Relaxed structures from a DFT study of an O vacancy near the interface of HfO2/SiO2 on Si(001)

They can include metastable forms and reference structures, such as a clean host or a free molecule. Learned potentials proposed many of the starting structures, and made any amorphous part.

A periodic cell (H8Hf66O259Si244, charge +2), relaxed in HSE06:
577
Lattice="10.8885 10.8885 0 -10.8885 10.8885 0 1.0762 -0.3654 37.9438" pbc="T T T"
O -2.563 8.11 0.213
O -8.031 13.613 0.154
O 2.857 13.613 0.154
O -2.564 18.999 0.213
Si -1.422 9.263 0.269
Si -6.854 14.735 0.29
Si 4.035 14.735 0.288
Si -1.421 20.151 0.268
Si 1.598 1.727 0.418
Si 2.01 7.051 0.375
Si -6.782 9.387 0.427
Si 4.109 9.387 0.431
Si 1.598 12.615 0.417
Si 2.008 17.938 0.372
Si -3.681 6.97 0.498
Si -3.682 17.859 0.499
Si -1.708 3.572 0.62
Si -3.379 12.682 0.579
Si 7.51 12.683 0.578
Si -1.708 14.46 0.62
Si 0.247 8.145 1.549
Si 0.247 19.031 1.548
Si -8.059 10.941 1.621
Si 2.83 10.941 1.622
Si 3.029 5.457 1.718
Si -5.252 8.191 1.746
Si 5.637 8.189 1.749
Si -2.405 10.902 1.717
Si 8.484 10.901 1.716
Si -5.215 13.665 1.662
Si 5.674 13.665 1.661
Si 3.027 16.346 1.716
Si -2.576 5.383 1.803
Si -2.576 16.271 1.802
Si 0.105 2.759 1.855
Si 0.103 13.647 1.855
Si -1.099 6.792 2.996
Si -9.36 9.532 2.996
Si 1.529 9.533 2.999
Si -3.855 9.569 3.046
Si 7.035 9.568 3.047
Si -6.617 12.265 2.979
Si 4.272 12.265 2.978
Si -1.1 17.68 2.995
Si 1.562 4.156 3.067
Si -6.547 6.799 3.123
Si 4.343 6.797 3.127
Si 1.56 15.045 3.066
Si -1.103 1.29 3.19
Si -3.964 4.106 3.157
Si -1.105 12.18 3.193
Si -3.964 14.994 3.157
Si -2.539 2.705 4.432
Si 0.214 5.486 4.438
Si -7.977 8.19 4.382
Si -2.483 8.163 4.367
Si 2.912 8.188 4.383
Si -5.259 10.914 4.382
Si 5.63 10.913 4.381
Si -7.959 13.626 4.377
Si -2.542 13.596 4.436
Si 2.928 13.626 4.374
Si 0.212 16.375 4.438
Si -2.482 19.049 4.369
Si -5.247 5.466 4.532
Si -10.631 10.833 4.492
Si 0.256 10.834 4.494
Si -5.245 16.351 4.536
Si -1.156 4.089 5.767
Si 4.253 4.077 5.802
Si -3.832 6.835 5.797
Si 1.568 6.843 5.777
Si -6.605 9.543 5.756
Si -1.154 9.495 5.791
Si 4.286 9.541 5.757
Si 6.983 12.249 5.774
Si -9.282 12.257 5.784
Si -3.911 12.252 5.778
Si 1.605 12.259 5.783
Si -1.159 14.98 5.77
Si 4.251 14.968 5.797
Si -3.831 17.72 5.801
Si 1.566 17.734 5.775
Si -1.151 20.382 5.791
Si 0.214 2.726 7.125
Si 2.912 5.471 7.13
Si -5.229 8.191 7.129
Si 5.66 8.187 7.132
Si -2.527 10.887 7.106
Si 8.362 10.881 7.106
Si -5.256 13.613 7.144
Si 0.21 13.616 7.125
Si 5.638 13.616 7.131
Si 2.906 16.359 7.126
Si -2.496 5.448 7.155
Si 0.205 8.157 7.16
Si -7.938 10.904 7.159
Si 2.951 10.905 7.154
Si -2.497 16.336 7.165
Si 0.206 19.046 7.164
Si -1.171 1.356 8.464
Si -3.888 4.081 8.487
Si 1.565 4.111 8.481
Si -6.598 6.809 8.477
Si -1.147 6.804 8.529
Si 4.293 6.81 8.487
Si -9.318 9.529 8.498
Si 1.568 9.529 8.492
Si 7.028 9.541 8.494
Si -3.866 9.551 8.491
Si -6.582 12.262 8.532
Si -1.175 12.251 8.468
Si 4.314 12.268 8.514
Si -3.891 14.967 8.497
Si 1.554 15.007 8.481
Si -1.146 17.698 8.537
Si 2.943 2.782 9.845
Si -5.246 5.446 9.845
Si 0.167 10.871 9.82
Si 11.054 10.87 9.828
Si 8.351 13.593 9.839
Si 2.946 13.672 9.821
Si 0.22 5.443 9.872
Si 5.644 5.444 9.857
Si -7.938 8.173 9.853
Si -2.523 8.185 9.861
Si 2.949 8.184 9.853
Si 8.363 8.178 9.881
Si -5.196 10.905 9.874
Si 5.693 10.907 9.855
Si -2.542 13.59 9.853
Si 0.206 16.329 9.885
Si 1.549 1.376 11.088
Si 1.56 12.272 11.063
Si -1.182 4.07 11.172
Si -3.91 6.826 11.192
Si 1.584 6.823 11.214
Si 6.983 6.812 11.216
Si -6.537 9.518 11.198
Si 4.351 9.541 11.191
Si -1.209 14.973 11.194
Si 1.581 17.71 11.217
Si 4.314 4.104 11.268
Si -1.186 9.541 11.253
Si 9.706 9.544 11.266
Si -3.862 12.241 11.289
Si 7.031 12.24 11.266
Si 4.302 14.999 11.252
Si -7.925 10.96 12.397
Si 2.964 10.983 12.397
Si 0.172 13.542 12.424
Si 0.171 2.66 12.464
Si -2.522 5.481 12.504
Si 2.968 5.522 12.601
Si -5.206 8.166 12.642
Si 0.22 8.187 12.567
Si 5.674 8.183 12.618
Si 5.655 13.6 12.615
Si -2.563 16.343 12.574
Si 2.952 16.394 12.607
Si 0.213 19.06 12.579
Si -2.558 10.838 12.698
Si 8.327 10.86 12.699
Si -5.212 13.617 12.654
Si 1.552 4.045 13.724
Si -9.228 9.604 13.749
Si 1.666 9.616 13.742
Si 1.511 14.935 13.716
Si -3.866 4.131 13.906
Si -1.165 6.816 13.902
Si -6.604 12.184 13.909
Si -1.101 12.21 13.912
Si 4.273 12.215 13.933
Si -1.173 17.706 13.92
Si 4.25 6.932 14.042
Si 9.769 12.212 13.972
Si -3.888 15.005 14.037
Si 6.994 9.485 14.128
Si 4.231 17.801 14.062
Si -3.884 9.462 14.161
Si 0.062 5.21 15.047
Si 2.657 2.509 15.064
Si -2.173 3.064 15.129
Si 2.608 13.416 15.072
Si 0.013 16.069 15.069
Si 0.581 0.196 15.183
Si -4.992 5.73 15.217
Si -7.614 8.785 15.229
Si 3.281 8.788 15.209
Si -5.787 10.4 15.234
Si 5.098 10.408 15.218
Si 0.558 11.085 15.157
Si -2.171 13.836 15.181
Si 5.851 5.785 15.309
Si 8.23 7.865 15.439
Si -2.659 7.804 15.46
O 1.568 1.419 15.62
O 1.564 12.289 15.628
O -1.054 4.127 15.671
O -1.074 14.968 15.67
O -3.855 6.728 15.822
O 7.065 6.778 15.757
H 0.817 5.849 16.146
H 0.795 16.698 16.158
O 3.157 3.288 16.402
O -2.68 13.017 16.506
O 3.004 14.222 16.456
O 0.311 10.26 16.557
H -5.515 10.829 16.636
H 5.385 10.833 16.621
O 8.025 13.374 16.581
O 5.25 15.968 16.648
O 0.332 21.165 16.593
O 5.12 5.459 16.731
O 2.514 8.693 16.689
O 2.498 19.536 16.703
O -1.94 8.028 16.93
O -1.997 19.054 16.925
Si 1.311 9.411 17.526
Si 1.289 20.246 17.55
O -4.436 14.401 17.767
Si 2.364 14.304 17.932
Si 2.729 3.359 17.953
Si -3.081 13.557 17.975
O 0.855 14.836 17.986
O -0.969 16.836 17.963
O 1.27 4.084 18.1
O -0.76 5.914 18.051
Si 8.386 13.436 18.098
Si -5.512 15.545 18.097
Si 4.897 15.758 18.138
Si -1.045 7.52 18.188
O 0.375 8.286 18.224
Si -1.144 18.435 18.168
O 0.321 19.124 18.198
O -1.791 14.382 18.52
O -1.268 3.365 18.554
O -8.182 12.764 18.555
Si -0.544 15.418 18.629
O 3.45 15.407 18.621
O 3.931 4.177 18.658
Si -0.117 4.595 18.729
O -8.921 10.244 18.72
O 1.994 10.355 18.654
O 2.657 12.93 18.687
O -3.517 12.374 18.959
O 7.395 12.668 19.033
O 6.074 15.897 19.157
O 6.057 5.54 19.264
Si -8.789 11.641 19.53
O -1.853 7.767 19.591
Si 2.059 11.697 19.561
O -1.907 18.695 19.6
O 0.601 1.284 19.897
O 0.544 12.168 19.903
O -4.248 10.055 20
O 6.652 10.223 19.953
O -0.227 15.662 20.177
O -0.017 4.803 20.294
O 9.118 11.329 20.321
Si -3.394 11.428 20.253
Si 7.506 11.552 20.301
O -1.789 11.181 20.422
Si -4.454 5.034 20.815
Si -4.493 16.109 20.815
O -7.93 11.489 20.874
O 2.931 11.501 20.891
O -3.009 4.407 21.045
Si -0.477 1.082 21.056
Si -0.532 11.943 21.062
Si -1.696 7.99 21.191
O -3.068 15.459 21.156
Si -1.697 18.915 21.198
O -4.499 6.579 21.282
Hf -4.935 8.789 21.327
Hf 5.996 8.861 21.267
O 5.253 15.001 21.436
O -5.617 15.1 21.429
O 6.373 6.714 21.473
O -6.794 8.205 21.648
O -0.553 8.949 21.621
O -3.84 12.085 21.648
O 3.25 16.646 21.647
O -0.527 19.877 21.555
O 3.243 5.798 21.66
O 7.075 12.197 21.678
Hf -1.167 15.384 21.839
O -0.816 2.458 21.897
Hf -1.115 4.491 21.868
O 4.17 8.267 21.862
O -0.865 13.333 21.897
O -1.59 6.56 22.002
O -3.054 8.509 22.014
O 7.847 8.623 21.999
O 1.569 7.756 22.127
O -1.575 17.511 22.051
O 1.531 18.589 22.135
O 2.868 3.171 22.179
Si 3.883 4.41 22.194
O 2.838 14.051 22.194
Si 3.872 15.268 22.215
O 0.107 11.179 22.34
O 10.982 11.176 22.336
Si 3.008 18.102 22.309
Si 3.025 7.231 22.359
O -5.533 10.276 22.588
O 5.44 10.291 22.576
Hf -7.726 11.946 22.786
Hf 3.136 11.948 22.824
Hf 0.692 9.257 23.131
O 0.396 15.73 23.144
Hf 0.693 20.13 23.11
O 0.424 4.843 23.168
Hf -3.289 6.678 23.293
O -8.298 9.965 23.262
O 2.593 9.98 23.288
Hf -3.313 17.552 23.309
Hf -4.315 11.742 23.543
Hf 6.579 11.764 23.576
O -5.987 12.852 23.596
O 4.9 12.864 23.593
O 1.587 1.828 23.705
O 1.565 12.723 23.726
O 3.838 4.644 23.845
O -4.407 5.055 23.765
O -4.412 15.933 23.817
O -2.012 4.881 23.912
O -5.017 7.656 23.889
O 3.831 15.529 23.851
O -2.028 15.78 23.936
Hf -0.444 1.553 23.981
O 3.355 7.25 24.03
O 5.886 7.638 24.042
Hf -0.466 12.445 23.967
O -2.495 12.887 23.997
O 8.414 12.889 24.006
O 3.373 18.165 23.98
Hf 4.451 9.215 24.125
Hf 1.865 3.839 24.194
Hf -6.472 9.254 24.17
Hf 1.828 14.739 24.19
O 0.574 18.74 24.648
O 0.575 7.836 24.652
O -0.249 10.624 24.738
O 10.653 10.62 24.738
Hf -0.471 16.948 24.735
Hf -0.45 6.044 24.755
O -2.163 7.444 24.759
O -2.166 18.348 24.774
O -4.669 10.159 24.904
O 6.212 10.181 24.911
Hf 5.049 16.852 24.949
Hf 5.05 5.945 24.99
Hf -3.391 14.519 25.009
Hf 7.5 14.529 24.993
O -7.174 11.221 25.06
O 3.708 11.265 25.054
O 0.13 3.087 25.261
O 0.108 13.981 25.26
O 1.388 5.501 25.476
O -4.306 12.572 25.541
O 6.58 12.599 25.539
O 1.375 16.399 25.454
Hf -6.336 13.093 25.733
Hf 4.541 13.113 25.738
O 2.725 3.014 25.894
O 2.713 13.918 25.891
O -5.304 14.911 25.908
O 5.593 14.942 25.875
Hf 2.167 7.338 26.014
O -7.174 8.784 26.045
O 3.715 8.805 26.016
Hf 2.153 18.223 26.009
O -4.199 6.312 26.281
O 6.701 6.28 26.326
O 3.764 6.054 26.505
O -2.28 9.781 26.514
O 8.603 9.787 26.522
O 3.762 16.941 26.47
O -1.107 6.017 26.61
O -1.101 16.907 26.606
Hf -2.586 7.607 26.783
Hf 8.3 7.597 26.786
Hf -0.361 10.445 26.798
Hf 10.522 10.442 26.799
Hf -4.062 10.66 26.773
Hf 6.815 10.65 26.784
O 1.455 11.68 26.848
O 1.46 0.79 26.857
O -2.901 3.785 26.882
O 1.283 9.137 26.867
Hf -7.878 10.483 26.935
Hf 3.015 10.49 26.912
O -2.904 14.657 26.903
O 1.282 20.024 26.872
O -0.958 1.476 27.035
O -0.963 12.362 27.037
Hf 0.94 2.727 27.181
Hf 0.931 13.615 27.172
O -6.191 11.782 27.347
O 4.701 11.784 27.341
O -4.371 8.831 27.566
O 6.511 8.824 27.567
Hf -4.382 4.943 27.863
Hf -4.372 15.821 27.9
O -0.914 7.952 28.018
O -0.915 18.842 28.022
O 1.96 6.93 28.068
O 1.95 17.805 28.053
O -0.506 3.939 28.198
O -3.622 12.04 28.193
O 7.266 12.047 28.184
O -0.505 14.821 28.2
O 2.249 3.802 28.319
O 2.244 14.687 28.314
Hf -2.015 13.403 28.386
Hf 8.87 13.41 28.375
O -5.969 14.566 28.443
O 4.921 14.559 28.392
Hf 3.381 5.488 28.495
O -2.878 6.207 28.518
Hf 3.375 16.37 28.475
O -2.864 17.083 28.544
Hf -0.944 5.878 28.761
O -5.671 6.402 28.821
O 5.223 6.402 28.848
Hf -0.933 16.762 28.757
O -8.121 9.735 28.881
O 2.77 9.746 28.87
O -0.265 10.345 28.867
O 10.625 10.347 28.867
Hf 0.835 8.527 28.98
Hf 0.83 19.414 28.982
Hf -5.286 12.785 29.215
Hf 5.601 12.79 29.203
O 0.926 1.889 29.348
O 0.922 12.774 29.347
Hf -5.116 8.34 29.397
Hf 5.772 8.341 29.402
O -3.585 14.375 29.41
O 7.297 14.388 29.392
O -5.478 10.493 29.645
O 5.412 10.501 29.64
O -7.154 12.411 29.895
O 3.735 12.42 29.887
O 0.18 6.95 30.104
O 0.188 17.835 30.105
Hf 2.36 2.987 30.209
Hf 2.354 13.875 30.205
O -1.614 12.779 30.267
O 9.27 12.786 30.255
O 2.908 5.116 30.374
O -3.511 8.217 30.384
O 7.381 8.226 30.383
O 2.919 16.003 30.359
Hf -7.268 10.382 30.531
Hf 3.619 10.389 30.522
Hf 0.007 11.389 30.587
Hf 10.895 11.393 30.585
O -1.344 4.674 30.753
O -1.343 15.558 30.757
O -6.47 8.495 30.893
O 4.415 8.503 30.893
O 0.901 9.373 30.881
O 0.893 20.263 30.883
O -5.033 13.402 31.245
O 5.853 13.412 31.233
Hf -2.955 14.15 31.409
Hf 7.928 14.154 31.396
O 1.943 0.866 31.599
O 1.946 11.758 31.594
O 1.064 3.707 31.657
O 1.067 14.601 31.655
Si -3.169 8.42 31.949
Si 7.72 8.422 31.949
Si -0.302 4.515 31.97
Si -0.301 15.405 31.973
O 3.511 3.4 32.064
O -3.812 4.941 32.09
O 3.511 14.29 32.059
O -3.814 15.826 32.095
O -1.709 7.858 32.195
Hf 0.279 7.882 32.152
O -1.709 18.748 32.196
Hf 0.278 18.77 32.153
O 2.407 7.229 32.257
O -3.414 9.965 32.32
O 7.473 9.968 32.322
O -1.005 11 32.275
O 9.88 11.011 32.27
O 2.41 18.118 32.254
Hf 2.525 5.205 32.465
Si -6.058 13.498 32.516
Si 4.831 13.501 32.509
Hf 2.528 16.095 32.458
O 0.361 5.83 32.612
O -3.067 12.608 32.627
O 7.815 12.614 32.617
O 0.362 16.72 32.615
O -7.678 9.854 32.69
O 3.209 9.857 32.688
O -4.374 7.605 32.769
O 6.514 7.606 32.765
Si -2.472 11.15 32.929
Si 8.412 11.157 32.925
O -6.638 12.015 32.864
O 4.254 12.017 32.856
O 4.738 16.858 32.948
O 4.737 5.971 32.95
Hf -6.824 7.97 32.97
Hf 4.061 7.972 32.97
Si -8.149 11.376 32.991
Si 2.743 11.379 32.987
O -1.108 3.609 33.08
Si -4.502 5.955 33.105
Si 6.385 5.956 33.106
O -1.105 14.496 33.082
O 0.296 8.725 33.94
O -5.459 14.2 33.855
O 5.43 14.201 33.85
O 0.296 19.615 33.94
O 1.921 0.792 34.309
O 1.924 11.685 34.304
O 2.446 5.227 34.42
O 2.448 16.115 34.413
O -3.697 5.85 34.517
O -2.62 10.969 34.549
O 8.268 10.977 34.545
O -3.699 16.742 34.517
Si -0.896 3.447 34.742
Si -0.896 14.334 34.745
O 3.42 7.639 34.818
O 3.421 18.525 34.817
O 0.626 2.889 35.089
O 0.627 13.778 35.091
O 3.489 2.528 35.336
O -1.253 4.916 35.295
O -1.626 7.466 35.254
O -2.088 13.399 35.259
O 3.489 13.419 35.334
O 8.799 13.404 35.258
O -1.257 15.802 35.297
O -1.625 18.353 35.254
Si 2.449 6.475 35.445
Si -0.135 8.144 35.374
Si -5.776 13.679 35.384
Si 5.113 13.682 35.381
Si 2.45 17.36 35.44
Si -0.134 19.031 35.373
Si 1.957 1.954 35.452
Si -2.401 6.065 35.486
O -4.681 12.463 35.518
O 6.207 12.466 35.517
Si 1.959 12.843 35.45
Si -2.403 16.953 35.487
Si -3.07 12.139 35.566
Si 7.818 12.144 35.565
O 0.943 6.997 35.729
O 0.943 17.882 35.724
O -0.086 9.219 36.619
O -5.454 14.678 36.631
O 5.433 14.68 36.629
O -0.083 20.104 36.618
O 1.871 1.256 36.91
O 2.872 5.909 36.907
O 1.874 12.144 36.908
O 2.872 16.795 36.903
O -3.024 6 36.983
O -3.026 16.89 36.983
O -2.735 11.687 37.069
O 8.154 11.69 37.067
H -0.157 3.63 37.232
H -5.06 9.596 37.161
H 5.832 9.595 37.165
H -0.157 14.516 37.231
O -6.791 7.892 37.9
O 4.1 7.893 37.902
